Relaxed structures: P-3m1 Ag2F(10-10) on R-3m CuAlO2(01-12)

2 cells of Ag2F(10-10) on 2 of CuAlO2(01-12), with [0001] along [2-1-10]; the film is strained by −0.8% and −1.0% in the plane and +1.4% along its normal. The learned potential PET-MAD placed the film on the substrate, for up to three pairs of terminations. DFT then relaxed up to 6 Å on each side of the interface, with the rest of the substrate held and the rest of the film rigid, and the same atoms of each slab alone.

The interface (20 Ag, 16 Al, 16 Cu, 10 F and 32 O atoms), relaxed in r2SCAN+rVV10:
94
Lattice="5.6686 0 0 0 5.8806 0 0 0 44.8" pbc="T T F"
O 1.416 2.818 6.859
O 4.25 2.818 6.859
Cu 1.417 1.032 7.347
Cu 4.252 1.032 7.347
Al 2.834 3.791 7.424
Al 5.668 3.791 7.424
O 1.416 5.087 7.769
O 4.251 5.087 7.769
O 2.833 3.541 9.257
O 5.668 3.541 9.257
Cu 0.001 1.752 9.729
Cu 2.835 1.752 9.729
Al 1.416 4.711 9.698
Al 4.25 4.711 9.698
O 0 5.853 10.206
O 2.834 5.853 10.206
O 1.417 4.255 11.554
O 4.251 4.255 11.554
Cu 1.417 2.466 12.064
Cu 4.252 2.466 12.064
Al 0 5.406 12.064
Al 2.834 5.406 12.064
O 1.417 0.677 12.582
O 4.252 0.677 12.582
O 0 4.937 13.904
O 2.834 4.937 13.904
Al 1.417 0.208 14.422
Al 4.252 0.208 14.422
Cu 0 3.148 14.422
Cu 2.834 3.148 14.422
O 0 1.36 14.94
O 2.834 1.36 14.94
O 1.417 5.62 16.261
O 4.252 5.62 16.261
Al 0 0.891 16.779
Al 2.834 0.891 16.779
Cu 1.417 3.832 16.779
Cu 4.252 3.832 16.779
O 1.417 2.043 17.297
O 4.252 2.043 17.297
O 0 0.422 18.619
O 2.834 0.422 18.619
Al 1.417 1.574 19.137
Al 4.252 1.574 19.137
Cu 0 4.515 19.137
Cu 2.834 4.515 19.137
O 2.842 2.728 19.647
O 5.661 2.727 19.647
O 1.418 1.133 20.988
O 4.251 1.111 20.997
Cu 1.414 5.232 21.435
Al 2.851 2.283 21.499
Al 5.652 2.272 21.503
Cu 4.256 5.206 21.504
O 1.414 3.448 21.906
O 4.256 3.426 22.019
O 0.03 1.869 23.394
O 2.805 1.876 23.383
Al 1.402 3.152 23.699
Cu 2.804 0.076 23.811
Cu 0.062 0.081 23.914
Al 4.274 3.062 23.975
O 0.045 4.173 24.328
O 2.809 4.177 24.263
F 4.185 2.375 25.639
Ag 2.066 1.242 26.143
Ag 1.883 4.132 26.332
F 3.784 5.579 26.843
Ag 5.394 1.224 27.487
Ag 5.273 4.09 27.724
Ag 1.795 2.655 28.647
Ag 1.824 5.651 28.668
F 3.657 1.281 29.315
F 3.567 4.143 29.457
Ag 5.269 5.652 30.304
Ag 5.275 2.688 30.354
Ag 1.798 1.231 31.214
Ag 1.775 4.176 31.219
F 3.522 2.723 32.081
F 3.522 5.663 32.081
Ag 5.256 1.203 32.946
Ag 5.256 4.143 32.946
Ag 1.799 2.685 33.834
Ag 1.799 5.625 33.834
F 3.337 1.209 34.93
F 3.337 4.149 34.93
Ag 5.206 2.676 35.418
Ag 5.206 5.616 35.418
Ag 1.532 1.203 36.697
Ag 1.532 4.143 36.697
Ag 4.694 1.209 37.752
Ag 4.694 4.149 37.752
F 2.913 2.672 37.918
F 2.913 5.612 37.918

The strained slab of P-3m1 Ag2F(10-10) alone (20 Ag and 10 F atoms), relaxed in r2SCAN+rVV10:
30
Lattice="5.6686 0 0 0 5.8806 0 0 0 25.6" pbc="T T F"
F 4.146 2.713 6.948
F 4.146 5.654 6.948
Ag 2.363 1.244 7.148
Ag 2.363 4.184 7.148
Ag 5.524 1.244 8.174
Ag 5.524 4.184 8.174
Ag 1.839 2.716 9.463
Ag 1.839 5.656 9.463
F 3.721 1.246 9.98
F 3.721 4.186 9.98
Ag 5.258 2.716 11.031
Ag 5.258 5.657 11.031
Ag 1.763 1.254 11.947
Ag 1.763 4.194 11.947
F 3.493 2.748 12.799
F 3.493 5.688 12.799
Ag 5.226 1.228 13.664
Ag 5.226 4.168 13.664
Ag 1.769 2.71 14.551
Ag 1.769 5.65 14.551
F 3.308 1.234 15.648
F 3.308 4.174 15.648
Ag 5.177 2.701 16.136
Ag 5.177 5.641 16.136
Ag 1.502 1.228 17.415
Ag 1.502 4.168 17.415
Ag 4.665 1.234 18.469
Ag 4.665 4.174 18.469
F 2.883 2.697 18.636
F 2.883 5.638 18.636
